Relaxed point defects in Gd2TiO5 (Pnma)

Each is one defect in a periodic cell, named by the atoms that it adds and removes. Nearby atoms may have rearranged, and its site needn't be the most stable one. Unless it was free, the lattice is the bulk crystal's, which may come from another functional.

One interstitial He atom (Gd16HeO40Ti8), relaxed in r2SCAN with the lattice free:
65
Lattice="0 -7.4936 0 -10.5106 0 -0.0116 10.498 11.2403 -11.3229" pbc="T T T"
O 2.362 4.672 -10.885
O 2.362 8.413 -10.885
Gd 3.831 6.543 -10.679
Gd 3.821 10.29 -10.705
O 5.188 4.652 -10.174
O 5.188 8.433 -10.174
Ti 8.633 2.796 -9.981
O 8.026 4.668 -10.006
Ti 8.631 6.543 -9.976
O 8.026 8.417 -10.006
O -0.146 2.796 -9.618
O -0.152 6.543 -9.612
O 2.492 2.796 -8.752
Gd 1.141 4.661 -8.847
O 2.443 6.543 -8.756
Gd 1.141 8.425 -8.847
O -2.731 2.796 -8.289
O -2.739 6.543 -8.283
Gd 6.428 0.925 -8.212
Gd 6.428 4.667 -8.212
O 5.046 6.543 -7.658
O 5.108 2.796 -7.473
Ti 3.382 2.796 -7.07
Ti 3.356 6.543 -7.109
O 2.768 0.924 -7.042
O 2.768 4.668 -7.042
O -0.087 0.926 -6.868
O -0.087 4.666 -6.868
Gd -1.443 -0.951 -6.311
Gd -1.441 2.796 -6.318
O -2.927 0.915 -6.127
O -2.927 4.677 -6.127
He -4.962 -0.951 -5.421
O 2.929 -0.951 -5.25
O 2.923 2.796 -5.235
Gd 1.451 0.92 -5.053
Gd 1.451 4.672 -5.053
O 0.099 -0.951 -4.5
O 0.094 2.796 -4.499
Ti -3.361 -2.833 -4.28
O -2.743 -0.951 -4.314
Ti -3.361 0.932 -4.28
O -2.746 2.796 -4.333
O -5.077 -2.85 -3.83
O -5.077 0.949 -3.83
Gd -6.428 -0.951 -3.162
Gd -6.421 2.796 -3.157
O 2.742 -2.821 -3.08
O 2.742 0.919 -3.08
O -2.468 -2.83 -2.611
O -2.468 0.929 -2.611
Gd -1.131 -4.698 -2.518
Gd -1.139 -0.951 -2.523
O 0.155 -2.824 -1.752
O 0.155 0.922 -1.752
O -8.021 -4.698 -1.359
Ti -8.626 -2.827 -1.388
O -8.02 -0.951 -1.361
Ti -8.626 0.925 -1.388
O -5.184 -4.698 -1.184
O -5.178 -0.951 -1.214
Gd -3.817 -6.571 -0.673
Gd -3.817 -2.824 -0.673
O -2.355 -4.698 -0.479
O -2.355 -0.951 -0.482

One O vacancy (Gd24O59Ti12), relaxed in r2SCAN:
95
Lattice="10.4857 0 0 0 11.2316 0 10.4857 11.2316 11.3362" pbc="T T T"
O 2.36 0.936 0.458
O 2.357 4.671 0.469
O 2.357 8.433 0.469
Gd 3.818 2.798 0.644
Gd 3.814 6.552 0.643
Gd 3.818 10.305 0.644
O 5.176 4.677 1.188
O 5.176 8.427 1.188
O 5.194 12.168 1.169
O 8.028 4.683 1.333
O 8.028 8.42 1.333
O 8.058 12.168 1.329
Ti 8.644 2.813 1.36
Ti 8.64 6.552 1.37
Ti 8.644 10.29 1.36
O 10.377 2.827 1.731
O 10.377 10.277 1.731
O 10.367 6.552 1.773
Gd 11.668 4.672 2.525
Gd 11.668 8.431 2.525
Gd 11.631 12.168 2.502
O 2.526 2.741 2.648
O 2.523 6.552 2.602
O 2.526 10.363 2.648
Gd 6.427 4.675 3.147
O 7.767 6.552 3.059
Gd 6.427 8.429 3.147
O 7.792 10.292 3.056
Gd 6.436 12.168 3.144
O 7.792 14.044 3.056
O 5.115 6.552 3.902
O 5.158 10.324 3.894
O 5.158 14.011 3.894
O 13.246 4.69 4.335
Ti 13.871 6.552 4.3
O 13.246 8.413 4.335
Ti 13.916 10.263 4.3
Ti 13.916 14.072 4.3
O 10.413 4.679 4.482
O 10.413 8.424 4.482
O 10.445 12.168 4.486
Gd 9.055 6.552 5.028
Gd 9.054 10.29 5.035
Gd 9.054 14.045 5.035
O 7.594 8.425 5.21
O 7.613 12.168 5.212
O 7.594 15.91 5.21
O 13.388 6.552 6.133
O 13.384 10.373 6.1
O 13.384 13.962 6.1
Gd 11.92 8.426 6.303
Gd 11.903 12.168 6.319
Gd 11.92 15.909 6.303
O 10.568 17.783 6.849
O 10.556 10.28 6.86
O 10.556 14.056 6.86
Ti 7.098 8.423 7.037
O 7.704 10.294 7.009
Ti 7.105 12.168 7.038
O 7.704 14.041 7.009
Ti 7.098 15.912 7.037
O 7.709 17.783 7.004
O 15.854 8.425 7.424
O 15.865 12.168 7.444
O 15.854 15.91 7.424
Gd 14.559 10.303 8.189
Gd 14.559 14.032 8.189
Gd 14.554 17.783 8.186
O 13.21 8.432 8.27
O 13.215 12.168 8.288
O 13.21 15.903 8.27
O 18.466 12.168 8.724
O 18.457 15.915 8.728
O 18.457 19.652 8.728
Gd 9.316 10.292 8.821
Gd 9.316 14.043 8.821
Gd 9.317 17.783 8.818
O 10.612 12.168 9.583
O 10.618 15.913 9.586
O 10.618 19.654 9.586
O 12.95 10.295 10.002
Ti 12.342 12.168 9.971
O 12.95 14.04 10.002
Ti 12.347 15.908 9.972
O 12.953 17.783 10.001
Ti 12.347 19.659 9.972
O 15.798 10.294 10.149
O 15.798 14.041 10.149
O 15.803 17.783 10.15
Gd 17.171 12.168 10.694
Gd 17.165 15.914 10.699
Gd 17.165 19.653 10.699
O 18.62 14.044 10.871
O 18.632 17.783 10.875
O 18.62 21.523 10.871
